Relaxed structures: P41212 SiO2(001) on P63/mmc InSe(0001)

3 cells of SiO2(001) on 5 of InSe(0001), with [110] along [1-100]; the film is strained by −0.5% and −4.2% in the plane and +0.3% along its normal. The learned potential PET-MAD placed the film on the substrate, for up to three pairs of terminations. DFT then relaxed up to 6 Å on each side of the interface, with the rest of the substrate held and the rest of the film rigid, and the same atoms of each slab alone.

The interface (30 In, 66 O, 30 Se and 33 Si atoms), relaxed in r2SCAN+rVV10:
159
Lattice="0 6.9726 0 -10.0641 -3.4863 0 0 0 56" pbc="T T F"
Se -10.058 -1.156 7.047
Se -6.032 -1.156 7.047
Se -8.045 2.33 7.047
Se -4.019 2.33 7.047
Se -2.006 5.816 7.047
In -8.045 -2.317 8.316
In -10.058 1.17 8.316
In -6.033 1.17 8.316
In -2.007 1.17 8.316
In -4.02 4.656 8.316
In -8.051 -2.324 11.114
In -6.038 1.162 11.114
In -2.013 1.162 11.114
In -4.026 4.648 11.114
In 0 4.648 11.114
Se -6.038 -1.162 12.382
Se -8.051 2.324 12.382
Se -4.026 2.324 12.382
Se 0 2.324 12.382
Se -2.013 5.811 12.382
Se -8.051 -2.324 15.511
Se -6.038 1.162 15.511
Se -2.013 1.162 15.511
Se -4.026 4.648 15.511
Se 0 4.648 15.511
In -6.038 -1.162 16.778
In -8.051 2.324 16.778
In -4.026 2.324 16.778
In 0 2.324 16.778
In -2.013 5.811 16.778
In -6.038 -1.162 19.569
In -8.051 2.324 19.569
In -4.026 2.324 19.569
In 0 2.324 19.569
In -2.013 5.811 19.569
Se -8.051 -2.324 20.837
Se -6.038 1.162 20.837
Se -2.013 1.162 20.837
Se -4.026 4.648 20.837
Se 0 4.648 20.837
Se -6.038 -1.162 23.966
Se -8.051 2.324 23.966
Se -4.026 2.324 23.966
Se 0 2.324 23.966
Se -2.013 5.811 23.966
In -4.053 4.623 25.147
In -8.075 -2.328 25.235
In -6.02 1.158 25.18
In -1.994 1.181 25.173
In -10.041 1.175 25.444
In -1.903 1.254 27.91
In -4.532 4.555 27.884
In -8.221 -2.342 28.036
In -5.914 1.177 27.961
In -0.006 4.863 28.407
Se -2.51 5.816 28.691
Se -6.274 -1.087 29.33
Se -3.848 2.328 29.324
Se -7.704 2.376 29.276
Se -0.047 2.385 29.374
O -0.181 6.288 30.041
O -2.122 0.525 31.436
Si -0.98 6.297 31.406
Si -3.307 1.587 31.54
O -5.241 4.072 31.602
O -1.625 4.837 31.731
O -7.977 -2.566 31.821
Si -6.464 -1.994 31.756
O -4.693 0.895 31.914
O -2.96 2.781 32.524
O -6.572 -0.649 32.654
O -0.009 6.56 32.683
Si -2.348 4.193 33.015
Si -8.991 -2.788 33.076
Si -5.681 0.597 33.159
O -9.782 -1.428 33.428
O -6.598 1.865 33.517
O -3.368 5.313 33.575
O -1.413 3.828 34.287
O -8.169 3.73 34.394
O -4.853 0.24 34.496
Si -0.193 2.876 34.733
Si -3.583 -0.697 34.849
Si -6.911 2.804 34.8
O -9.044 0.339 35.2
O -2.332 0.258 35.19
O -5.675 3.779 35.181
O -0.558 1.917 35.992
O -7.211 1.913 36.108
O -3.857 5.401 36.167
Si -8.157 0.659 36.493
Si -1.447 0.659 36.493
Si -4.802 4.145 36.493
O -7.258 -0.607 36.918
O -3.903 2.879 36.918
O -0.548 6.365 36.918
O -9.027 1.048 37.794
O -2.317 1.048 37.794
O -5.672 4.534 37.794
Si -6.915 -1.505 38.213
Si -3.561 1.981 38.213
Si -0.206 5.468 38.213
O -8.143 -2.46 38.631
O -4.789 1.026 38.631
O -1.434 4.513 38.631
O -6.584 -0.603 39.508
O -9.939 2.884 39.508
O -3.23 2.884 39.508
Si -9.016 -2.84 39.933
Si -5.661 0.646 39.933
Si -2.306 4.133 39.933
O -9.915 -1.575 40.359
O -6.561 1.911 40.359
O -3.206 5.397 40.359
O -4.792 0.255 41.234
O -8.147 3.741 41.234
O -1.438 3.741 41.234
Si -3.548 -0.676 41.653
Si -6.902 2.81 41.653
Si -0.193 2.81 41.653
O -9.031 0.281 42.069
O -2.321 0.281 42.069
O -5.676 3.768 42.069
O -7.231 1.908 42.949
O -0.522 1.908 42.949
O -3.877 5.394 42.949
Si -8.157 0.659 43.371
Si -1.447 0.659 43.371
Si -4.802 4.145 43.371
O -7.258 -0.607 43.796
O -3.903 2.879 43.796
O -0.548 6.365 43.796
O -9.039 1.027 44.675
O -2.329 1.027 44.675
O -5.684 4.513 44.675
Si -6.931 -1.52 45.082
Si -3.576 1.966 45.082
Si -0.222 5.453 45.082
O -8.18 -2.462 45.473
O -4.826 1.024 45.473
O -1.471 4.51 45.473
O -6.587 -0.638 46.39
O -9.941 2.848 46.39
O -3.232 2.848 46.39
Si -9.041 -2.853 46.792
Si -5.687 0.633 46.792
Si -2.332 4.12 46.792
O -9.988 -1.609 47.198
O -6.633 1.877 47.198
O -3.279 5.364 47.198
O -4.708 0.324 48.042
O -8.063 3.81 48.042
O -1.353 3.81 48.042
Si -9.968 -0.343 48.189
Si -3.259 -0.343 48.189
Si -6.614 3.143 48.189
O -8.777 0.222 48.928
O -2.067 0.222 48.928
O -5.422 3.708 48.928

The strained slab of P41212 SiO2(001) alone (66 O and 33 Si atoms), relaxed in r2SCAN+rVV10:
99
Lattice="0 6.9726 0 -10.0641 -3.4863 0 0 0 33.6" pbc="T T F"
O -0.06 6.411 7.361
O -5.202 4.455 8.698
Si -0.809 6.221 8.662
O -2.073 0.442 8.884
O -1.579 4.805 9.048
Si -6.502 -1.974 9.246
O -4.688 0.95 9.291
Si -3.182 1.413 9.289
O -7.912 -2.691 9.361
O -2.995 2.828 9.906
O -6.678 -0.558 10.011
O -0.021 6.448 10.121
Si -2.273 4.237 10.35
Si -9.034 -2.895 10.523
Si -5.719 0.63 10.519
O -9.797 -1.504 10.841
O -6.573 1.924 10.916
O -3.322 5.318 10.944
O -1.39 3.808 11.643
O -4.856 0.212 11.822
O -8.243 3.673 11.89
Si -0.188 2.848 12.116
Si -3.587 -0.717 12.22
Si -6.939 2.8 12.23
O -9.041 0.319 12.59
O -2.362 0.266 12.588
O -5.706 3.793 12.584
O -0.581 1.917 13.393
O -7.183 1.875 13.523
O -3.876 5.39 13.541
Si -8.171 0.649 13.89
Si -1.461 0.649 13.89
Si -4.816 4.136 13.89
O -7.272 -0.617 14.315
O -3.917 2.87 14.315
O -0.562 6.356 14.315
O -9.041 1.039 15.191
O -2.332 1.039 15.191
O -5.686 4.525 15.191
Si -6.929 -1.514 15.609
Si -3.574 1.972 15.609
Si -0.22 5.458 15.609
O -8.157 -2.469 16.027
O -4.803 1.017 16.027
O -1.448 4.503 16.027
O -6.598 -0.612 16.905
O -9.953 2.874 16.905
O -3.244 2.874 16.905
Si -9.03 -2.849 17.33
Si -5.675 0.637 17.33
Si -2.32 4.123 17.33
O -9.929 -1.585 17.756
O -6.575 1.902 17.756
O -3.22 5.388 17.756
O -4.806 0.246 18.631
O -8.161 3.732 18.631
O -1.452 3.732 18.631
Si -3.562 -0.685 19.05
Si -6.916 2.801 19.05
Si -0.207 2.801 19.05
O -9.045 0.272 19.466
O -2.335 0.272 19.466
O -5.69 3.759 19.466
O -7.245 1.899 20.346
O -0.536 1.899 20.346
O -3.891 5.385 20.346
Si -8.171 0.649 20.768
Si -1.461 0.649 20.768
Si -4.816 4.136 20.768
O -7.272 -0.617 21.193
O -3.917 2.87 21.193
O -0.562 6.356 21.193
O -9.053 1.017 22.071
O -2.343 1.017 22.071
O -5.698 4.504 22.071
Si -6.945 -1.529 22.479
Si -3.59 1.957 22.479
Si -0.236 5.443 22.479
O -8.194 -2.472 22.87
O -4.84 1.015 22.87
O -1.485 4.501 22.87
O -6.6 -0.647 23.787
O -9.955 2.839 23.787
O -3.246 2.839 23.787
Si -9.056 -2.862 24.189
Si -5.701 0.624 24.189
Si -2.346 4.11 24.189
O -10.002 -1.618 24.594
O -6.647 1.868 24.594
O -3.293 5.354 24.594
O -4.722 0.315 25.439
O -8.077 3.801 25.439
O -1.367 3.801 25.439
Si -9.982 -0.352 25.585
Si -3.273 -0.352 25.585
Si -6.628 3.134 25.585
O -8.79 0.213 26.325
O -2.081 0.213 26.325
O -5.436 3.699 26.325

The interface (30 In, 66 O, 30 Se and 33 Si atoms), relaxed in r2SCAN+rVV10:
159
Lattice="0 6.9726 0 -10.0641 -3.4863 0 0 0 57.6" pbc="T T F"
Se -10.058 -1.156 7.023
Se -6.032 -1.156 7.023
Se -8.045 2.33 7.023
Se -4.019 2.33 7.023
Se -2.006 5.816 7.023
In -8.045 -2.317 8.292
In -10.058 1.17 8.292
In -6.033 1.17 8.292
In -2.007 1.17 8.292
In -4.02 4.656 8.292
In -8.051 -2.324 11.09
In -6.038 1.162 11.09
In -2.013 1.162 11.09
In -4.026 4.648 11.09
In 0 4.648 11.09
Se -6.038 -1.162 12.358
Se -8.051 2.324 12.358
Se -4.026 2.324 12.358
Se 0 2.324 12.358
Se -2.013 5.811 12.358
Se -8.051 -2.324 15.487
Se -6.038 1.162 15.487
Se -2.013 1.162 15.487
Se -4.026 4.648 15.487
Se 0 4.648 15.487
In -6.038 -1.162 16.754
In -8.051 2.324 16.754
In -4.026 2.324 16.754
In 0 2.324 16.754
In -2.013 5.811 16.754
In -6.038 -1.162 19.545
In -8.051 2.324 19.545
In -4.026 2.324 19.545
In 0 2.324 19.545
In -2.013 5.811 19.545
Se -8.051 -2.324 20.813
Se -6.038 1.162 20.813
Se -2.013 1.162 20.813
Se -4.026 4.648 20.813
Se 0 4.648 20.813
Se -6.038 -1.162 23.942
Se -8.051 2.324 23.942
Se -4.026 2.324 23.942
Se 0 2.324 23.942
Se -2.013 5.811 23.942
In -8.041 -2.323 25.187
In -6.042 1.159 25.226
In -2.013 1.169 25.202
In -4.024 4.649 25.218
In -0.004 4.65 25.221
In -8.03 -2.301 27.957
In -6.033 1.202 28.034
In -2 1.217 27.981
In -3.984 4.677 28.024
In -0.013 4.693 28.02
Se -10.004 -1.146 29.227
Se -6.01 -1.143 29.293
Se -8.065 2.382 29.253
Se -4.016 2.35 29.279
Se -2.004 5.907 29.274
O -1.781 3.651 31.186
O -6.645 1.221 31.716
Si -1.827 2.847 32.471
Si -6.106 0.119 32.596
O -0.637 1.655 32.715
O -6.64 -1.388 32.904
O -3.154 1.987 32.915
O -10.016 2.312 32.853
Si -0.001 0.378 33.337
O -5.056 0.427 33.804
O -1.609 3.835 33.872
O -8.647 -2.832 34.038
Si -4.093 1.694 34.148
Si -0.682 5.08 34.123
Si -7.481 -1.732 34.239
O -8.195 -0.333 34.63
O -1.252 -0.271 34.557
O -4.9 3.007 34.637
O -6.558 -2.175 35.486
O -3.228 1.241 35.47
O -9.886 1.386 35.478
Si -8.602 0.523 35.92
Si -1.888 0.516 35.904
Si -5.247 3.948 35.89
O -7.407 1.518 36.325
O -0.712 1.529 36.319
O -4.047 4.957 36.315
O -2.128 -0.484 37.133
O -8.904 -0.411 37.203
O -5.537 3.069 37.221
Si -9.847 -1.656 37.607
Si -6.493 1.83 37.607
Si -3.138 5.317 37.607
O -8.948 -2.922 38.032
O -5.594 0.564 38.032
O -2.239 4.051 38.032
O -4.008 -1.267 38.908
O -7.363 2.22 38.908
O -0.653 2.22 38.908
Si -5.251 -0.333 39.326
Si -8.606 3.153 39.326
Si -1.896 3.153 39.326
O -6.479 -1.288 39.744
O -9.834 2.198 39.744
O -3.124 2.198 39.744
O -4.92 0.569 40.622
O -8.275 4.055 40.622
O -1.566 4.055 40.622
Si -7.351 -1.668 41.047
Si -3.997 1.818 41.047
Si -0.642 5.304 41.047
O -8.251 -0.404 41.473
O -1.542 -0.404 41.473
O -4.896 3.083 41.473
O -6.483 -2.06 42.348
O -9.838 1.427 42.348
O -3.128 1.427 42.348
Si -8.593 0.496 42.767
Si -1.884 0.496 42.767
Si -5.238 3.982 42.767
O -7.367 1.453 43.183
O -0.657 1.453 43.183
O -4.012 4.939 43.183
O -8.922 -0.407 44.063
O -2.213 -0.407 44.063
O -5.567 3.08 44.063
Si -9.847 -1.656 44.485
Si -6.493 1.83 44.485
Si -3.138 5.317 44.485
O -8.948 -2.922 44.91
O -5.594 0.564 44.91
O -2.239 4.051 44.91
O -4.017 -1.281 45.787
O -7.371 2.205 45.787
O -0.662 2.205 45.787
Si -5.261 -0.343 46.198
Si -8.616 3.143 46.198
Si -1.907 3.143 46.198
O -6.512 -1.267 46.616
O -9.867 2.219 46.616
O -3.157 2.22 46.616
O -4.916 0.55 47.498
O -8.271 4.036 47.498
O -1.561 4.036 47.498
Si -7.382 -1.652 47.917
Si -4.028 1.835 47.917
Si -0.673 5.321 47.917
O -8.292 -0.384 48.326
O -1.583 -0.384 48.326
O -4.937 3.102 48.326
O -6.513 -2.093 49.211
O -9.868 1.393 49.211
O -3.159 1.393 49.211
Si -9.352 -0.099 49.513
Si -2.642 -0.099 49.513
Si -5.997 3.387 49.513
O -9.851 -1.121 50.503
O -6.497 2.365 50.503
O -3.142 5.851 50.503

The strained slab of P41212 SiO2(001) alone (66 O and 33 Si atoms), relaxed in r2SCAN+rVV10:
99
Lattice="0 6.9726 0 -10.0641 -3.4863 0 0 0 33.6" pbc="T T F"
O -5.898 0.598 7.145
O -1.682 3.747 7.244
Si -5.851 -0.042 8.503
Si -1.798 2.906 8.495
O -0.639 1.678 8.758
O -3.153 2.065 8.932
O -9.976 2.354 8.923
O -6.564 -1.416 8.995
Si -10.058 -3.065 9.407
O -5.13 0.561 9.832
O -1.592 3.865 9.936
O -8.635 -2.77 10.097
Si -4.09 1.772 10.166
Si -0.665 5.11 10.172
Si -7.46 -1.68 10.31
O -1.24 -0.234 10.607
O -8.171 -0.272 10.658
O -4.888 3.085 10.676
O -3.231 1.274 11.477
O -9.874 1.426 11.532
O -6.565 -2.127 11.576
Si -1.891 0.563 11.941
Si -5.243 3.997 11.948
Si -8.587 0.564 11.96
O -7.398 1.563 12.371
O -0.717 1.575 12.369
O -4.041 5.005 12.362
O -8.888 -0.381 13.236
O -2.134 -0.435 13.173
O -5.517 3.101 13.268
Si -9.84 -1.614 13.653
Si -6.485 1.872 13.653
Si -3.131 5.359 13.653
O -8.941 -2.88 14.078
O -5.586 0.606 14.078
O -2.232 4.092 14.078
O -4.001 -1.225 14.954
O -7.355 2.262 14.954
O -0.646 2.262 14.954
Si -5.244 -0.291 15.372
Si -8.598 3.195 15.372
Si -1.889 3.195 15.372
O -6.472 -1.246 15.79
O -9.827 2.24 15.79
O -3.117 2.24 15.79
O -4.913 0.611 16.668
O -8.268 4.097 16.668
O -1.558 4.097 16.668
Si -7.344 -1.626 17.093
Si -3.989 1.86 17.093
Si -0.635 5.346 17.093
O -8.244 -0.362 17.519
O -1.534 -0.362 17.519
O -4.889 3.125 17.519
O -6.475 -2.018 18.394
O -9.83 1.469 18.394
O -3.121 1.469 18.394
Si -8.586 0.538 18.813
Si -1.876 0.538 18.813
Si -5.231 4.024 18.813
O -7.359 1.495 19.229
O -0.65 1.495 19.229
O -4.005 4.981 19.229
O -8.915 -0.365 20.108
O -2.205 -0.365 20.108
O -5.56 3.122 20.108
Si -9.84 -1.614 20.531
Si -6.485 1.872 20.531
Si -3.131 5.359 20.531
O -8.941 -2.88 20.956
O -5.586 0.606 20.956
O -2.232 4.092 20.956
O -4.009 -1.239 21.833
O -7.364 2.247 21.833
O -0.655 2.247 21.833
Si -5.254 -0.301 22.244
Si -8.609 3.185 22.244
Si -1.899 3.185 22.244
O -6.505 -1.225 22.662
O -9.86 2.261 22.662
O -3.15 2.261 22.662
O -4.909 0.592 23.544
O -8.263 4.078 23.544
O -1.554 4.078 23.544
Si -7.375 -1.61 23.962
Si -4.02 1.877 23.962
Si -0.666 5.363 23.962
O -8.285 -0.342 24.372
O -1.575 -0.342 24.372
O -4.93 3.144 24.372
O -6.506 -2.051 25.257
O -9.861 1.435 25.257
O -3.151 1.435 25.257
Si -9.344 -0.057 25.559
Si -2.635 -0.057 25.559
Si -5.99 3.429 25.559
O -9.844 -1.079 26.549
O -3.135 -1.079 26.549
O -6.489 2.407 26.549
